Relaxed surfaces of AgPd3S4 (Cmmm)

Miller indices refer to the conventional cell with roughly a = 7.0 Å, b = 7.2 Å, c = 6.2 Å. A slab's termination, or an adsorbate's site, needn't be the most stable one. Unless it was free, the lattice is the bulk crystal's, which may come from another functional.

A (021) slab with OH added as an adsorbate (3 Ag, 1 H, 1 O, 9 Pd and 12 S atoms), relaxed in r2SCAN with the first 14 atoms held:
26
Lattice="7.0005 0 0 -3.5002 7.209 0 0 0 22.3613" pbc="T T F"
S 3.5 4.065 5.997
S 0 3.952 6.193
Ag 3.5 1.824 6.8
Pd -1.746 5.305 6.927
Pd 1.746 5.305 6.927
Pd 0 1.836 6.951
S 3.5 6.726 7.512
S 0 6.702 7.615
S 0 2.297 9.16
S 3.5 2.219 9.301
Ag 0 0 9.931
Pd 3.5 0 9.931
Pd -1.75 3.604 9.931
Pd 1.75 3.604 9.931
S -0.02 4.988 10.615
S 3.535 4.919 10.739
S 3.416 0.538 12.213
S -0.184 0.482 12.293
Pd 5.117 2 12.785
Pd 1.612 1.867 12.886
Pd 3.092 5.38 12.921
Ag 0.268 5.418 13.017
S -0.112 3.162 13.741
S 3.325 3.229 13.685
O 1.891 5.867 14.528
H 1.913 5.139 15.164

A (021) slab with OH added as an adsorbate (3 Ag, 1 H, 1 O, 9 Pd and 12 S atoms), relaxed in r2SCAN with the first 14 atoms held:
26
Lattice="7.0005 0 0 -3.5002 7.209 0 0 0 22.3613" pbc="T T F"
S 3.5 4.065 5.997
S 0 3.952 6.193
Ag 3.5 1.824 6.8
Pd -1.746 5.305 6.927
Pd 1.746 5.305 6.927
Pd 0 1.836 6.951
S 3.5 6.726 7.512
S 0 6.702 7.615
S 0 2.297 9.16
S 3.5 2.219 9.301
Ag 0 0 9.931
Pd 3.5 0 9.931
Pd -1.75 3.604 9.931
Pd 1.75 3.604 9.931
S 0.003 4.985 10.608
S 3.504 4.904 10.715
S 3.448 0.556 12.237
S 0.01 0.481 12.358
Pd 3.585 5.383 12.937
Pd 1.734 1.944 12.967
Pd 5.228 1.887 12.951
Ag -0.345 5.505 13.146
S 3.515 3.266 13.722
S -0.064 3.197 13.836
O -0.071 2.878 15.478
H -1.003 2.858 15.741

A (021) slab (3 Ag, 9 Pd and 12 S atoms), relaxed in r2SCAN with the first 14 atoms held:
24
Lattice="7.0005 0 0 -3.5002 7.209 0 0 0 22.3613" pbc="T T F"
S 3.5 4.065 5.997
S 0 3.952 6.193
Ag 3.5 1.824 6.8
Pd -1.746 5.305 6.927
Pd 1.746 5.305 6.927
Pd 0 1.836 6.951
S 3.5 6.726 7.512
S 0 6.702 7.615
S 0 2.297 9.16
S 3.5 2.219 9.301
Ag 0 0 9.931
Pd 3.5 0 9.931
Pd -1.75 3.604 9.931
Pd 1.75 3.604 9.931
S 0 4.991 10.56
S 3.501 4.912 10.703
S 3.493 0.516 12.241
S 0 0.492 12.348
Pd 1.75 1.922 12.921
Pd 5.242 1.911 12.931
Pd 3.513 5.383 12.91
Ag -0.032 5.398 13.059
S 3.5 3.266 13.664
S -0.007 3.156 13.855

A (021) slab with O2H added as an adsorbate (3 Ag, 1 H, 2 O, 9 Pd and 12 S atoms), relaxed in r2SCAN with the first 14 atoms held:
27
Lattice="7.0005 0 0 -3.5002 7.209 0 0 0 22.3613" pbc="T T F"
S 3.5 4.065 5.997
S 0 3.952 6.193
Ag 3.5 1.824 6.8
Pd -1.746 5.305 6.927
Pd 1.746 5.305 6.927
Pd 0 1.836 6.951
S 3.5 6.726 7.512
S 0 6.702 7.615
S 0 2.297 9.16
S 3.5 2.219 9.301
Ag 0 0 9.931
Pd 3.5 0 9.931
Pd -1.75 3.604 9.931
Pd 1.75 3.604 9.931
S -0.006 4.991 10.61
S 3.511 4.918 10.745
S 3.46 0.539 12.219
S -0.103 0.5 12.286
Pd 5.17 1.977 12.825
Pd 1.672 1.894 12.879
Ag 0.251 5.41 13.014
Pd 3.254 5.413 12.967
S 3.394 3.23 13.728
S -0.066 3.151 13.761
O 2.722 6.079 14.795
O 1.362 5.698 15.035
H 1.445 4.79 15.377

A (021) slab with O2H added as an adsorbate (3 Ag, 1 H, 2 O, 9 Pd and 12 S atoms), relaxed in r2SCAN with the first 14 atoms held:
27
Lattice="7.0005 0 0 -3.5002 7.209 0 0 0 22.3613" pbc="T T F"
S 3.5 4.065 5.997
S 0 3.952 6.193
Ag 3.5 1.824 6.8
Pd -1.746 5.305 6.927
Pd 1.746 5.305 6.927
Pd 0 1.836 6.951
S 3.5 6.726 7.512
S 0 6.702 7.615
S 0 2.297 9.16
S 3.5 2.219 9.301
Ag 0 0 9.931
Pd 3.5 0 9.931
Pd -1.75 3.604 9.931
Pd 1.75 3.604 9.931
S -0.019 4.987 10.604
S 3.529 4.917 10.738
S 3.448 0.527 12.222
S -0.151 0.481 12.31
Pd 5.156 1.975 12.836
Pd 1.644 1.854 12.915
Pd 3.119 5.383 12.924
Ag 0.271 5.407 13.015
S 3.359 3.23 13.687
S -0.075 3.161 13.779
O 1.899 5.887 14.561
H 2.399 4.309 15.477
O 1.932 5.132 15.739

A (021) slab with O2H added as an adsorbate (3 Ag, 1 H, 2 O, 9 Pd and 12 S atoms), relaxed in r2SCAN with the first 14 atoms held:
27
Lattice="7.0005 0 0 -3.5002 7.209 0 0 0 22.3613" pbc="T T F"
S 3.5 4.065 5.997
S 0 3.952 6.193
Ag 3.5 1.824 6.8
Pd -1.746 5.305 6.927
Pd 1.746 5.305 6.927
Pd 0 1.836 6.951
S 3.5 6.726 7.512
S 0 6.702 7.615
S 0 2.297 9.16
S 3.5 2.219 9.301
Ag 0 0 9.931
Pd 3.5 0 9.931
Pd -1.75 3.604 9.931
Pd 1.75 3.604 9.931
S 0.013 4.989 10.628
S 3.486 4.915 10.748
S 3.486 0.53 12.2
S 0.064 0.47 12.316
Pd 1.765 1.961 12.82
Pd 5.276 1.857 12.895
Ag -0.292 5.402 12.978
Pd 3.752 5.375 12.958
S 3.549 3.209 13.681
S -0.005 3.147 13.787
O -1.02 6.064 14.838
O -2.415 5.766 14.93
H 4.577 4.908 15.393
